Relaxed surfaces of TlInTe2 (I4/mcm)

Miller indices refer to the conventional cell with roughly a = 8.6 Å, c = 7.2 Å. A slab's termination, or an adsorbate's site, needn't be the most stable one. Unless it was free, the lattice is the bulk crystal's, which may come from another functional.

A (110) slab (6 In, 12 Te and 6 Tl atoms), relaxed in r2SCAN:
24
Lattice="7.1218 0 0 -3.4028 6.2563 0 0 0 32.7655" pbc="T T F"
Tl 0.93 1.564 7.647
Te 4.491 1.564 8.063
In 5.357 3.136 10.229
In 0.222 6.248 10.229
Te 1.047 3.547 10.271
Te -2.59 5.837 10.271
Te 4.491 1.564 12.419
Tl 0.93 1.564 13.29
Tl 2.789 4.692 13.368
Te -0.772 4.692 14.211
In 3.549 0.004 16.383
Te 6.346 0.445 16.383
Te 2.635 2.683 16.383
In -1.69 3.124 16.383
Te -0.772 4.692 18.555
Tl 2.789 4.692 19.397
Tl 0.93 1.564 19.475
Te 4.491 1.564 20.346
In 5.357 3.136 22.536
Te 1.047 3.547 22.494
Te -2.59 5.837 22.494
In 0.222 6.248 22.536
Te 4.491 1.564 24.703
Tl 0.93 1.564 25.119

A (110) slab (6 In, 12 Te and 6 Tl atoms), relaxed in r2SCAN with the first 12 atoms held:
24
Lattice="7.1218 0 0 -3.4028 6.2563 0 0 0 31.8743" pbc="T T F"
Te 4.491 1.564 12.431
Tl 0.93 1.564 13.322
Tl 2.789 4.692 13.322
Te -0.772 4.692 14.213
In 3.561 0 16.383
Te 6.356 0.455 16.383
Te 2.626 2.673 16.383
In -1.701 3.128 16.383
Te -0.772 4.692 18.553
Tl 0.93 1.564 19.444
Tl 2.789 4.692 19.444
Te 4.491 1.564 20.335
Tl 0.93 1.564 7.55
Tl 2.789 4.692 7.55
Te 4.491 1.564 7.957
Te 1.117 3.569 10.115
Te -2.661 5.815 10.115
In 3.581 0.033 10.243
In 5.401 3.095 10.243
Te 1.091 3.585 22.389
Te -2.634 5.799 22.389
In -1.698 3.134 22.522
In 0.155 6.251 22.522
Te 4.491 1.564 24.613

A (100) slab (6 In, 12 Te and 6 Tl atoms), relaxed in r2SCAN:
24
Lattice="7.2782 0 0 0 8.6576 0 0 0 26.1261" pbc="T T F"
Te 3.639 2.754 7.206
Te 0 5.903 7.206
In 1.82 4.329 8.644
In 5.459 4.329 8.644
Tl 1.82 0 8.928
Tl 5.459 0 8.928
Te 0 2.803 10.243
Te 3.639 5.855 10.243
Te 3.639 1.535 11.526
Te 0 7.123 11.526
In 1.82 0 13.063
In 5.459 0 13.063
Tl 1.82 4.329 13.063
Tl 5.459 4.329 13.063
Te 0 1.535 14.6
Te 3.639 7.123 14.6
Te 3.639 2.803 15.883
Te 0 5.855 15.883
Tl 1.82 0 17.198
Tl 5.459 0 17.198
In 1.82 4.329 17.482
In 5.459 4.329 17.482
Te 0 2.754 18.92
Te 3.639 5.903 18.92

A (310) slab (8 In, 16 Te and 8 Tl atoms), relaxed in r2SCAN with the first 12 atoms held:
32
Lattice="7.2782 0 0 -3.6391 13.6889 0 0 0 26.4947" pbc="T T F"
Te 3.639 11.35 11.081
In 1.82 4.107 11.878
In 5.459 4.107 11.878
Te 0 10.553 12.676
Te 0 6.047 12.849
Tl 1.82 0 13.247
Tl 5.459 0 13.247
Te 3.639 7.642 13.646
Te 3.639 3.136 13.819
In -1.82 9.582 14.616
In 1.82 9.582 14.616
Te 0 2.339 15.413
Te 3.639 13.232 7.165
Tl 1.818 2.389 8.118
Tl 5.46 2.389 8.118
Te 0 10.242 8.11
In -1.83 12.135 9.04
In 1.83 12.135 9.04
Te 3.639 4.97 9.856
Te 3.639 0.441 10.03
Tl -1.82 8.352 10.811
Tl 1.82 8.352 10.811
Te 0 2.146 10.865
Te 3.639 11.534 15.472
Tl 1.819 5.191 15.962
Tl 5.46 5.191 15.962
Te 0 13.171 16.209
Te 0 8.51 16.445
In 1.826 1.308 17.417
In 5.452 1.308 17.417
Te 3.639 3.336 18.233
Te 0 0.449 19.28

A (321) slab (10 In, 20 Te and 10 Tl atoms), relaxed in r2SCAN:
40
Lattice="7.1218 0 0 2.1757 16.7961 0 0 0 25.2818" pbc="T T F"
Te 2.52 1.021 7.122
Te 2.539 5.787 7.636
Tl 6.52 15.176 7.779
In 5.166 6.31 8.314
Te 6.288 3.778 8.364
In 3.507 3.257 8.502
Te 6.412 8.623 8.813
Tl 4.94 11.677 8.936
Te 8.249 12.06 9.575
In 1.654 0.463 9.713
Tl 2.74 8.838 9.866
Te 8.182 16.782 10.054
Tl 0.947 5.848 10.65
Te 4.837 14.794 10.743
In 2.068 14.327 10.995
Te 2.618 2.676 11.162
Te 4.446 6.244 11.705
Tl 6.222 3 11.896
Te 4.493 11.011 12.238
In 7.3 11.418 12.179
Te 8.207 8.884 13.044
In 5.401 8.478 13.103
Tl 4.303 0.099 13.386
Te 8.255 13.651 13.577
Te 0.785 0.423 14.12
In 3.511 5.569 14.287
Te 0.741 5.101 14.539
Tl 4.631 14.047 14.632
Te 4.519 3.113 15.228
Tl 2.838 11.057 15.416
In 1.749 2.636 15.569
Te 4.452 7.836 15.707
Tl 7.761 8.218 16.346
Te 6.289 11.272 16.468
In 9.193 16.639 16.78
Te 6.413 16.118 16.917
In 7.535 13.586 16.968
Tl 6.18 4.72 17.502
Te 3.04 14.108 17.646
Te 0.883 2.078 18.16
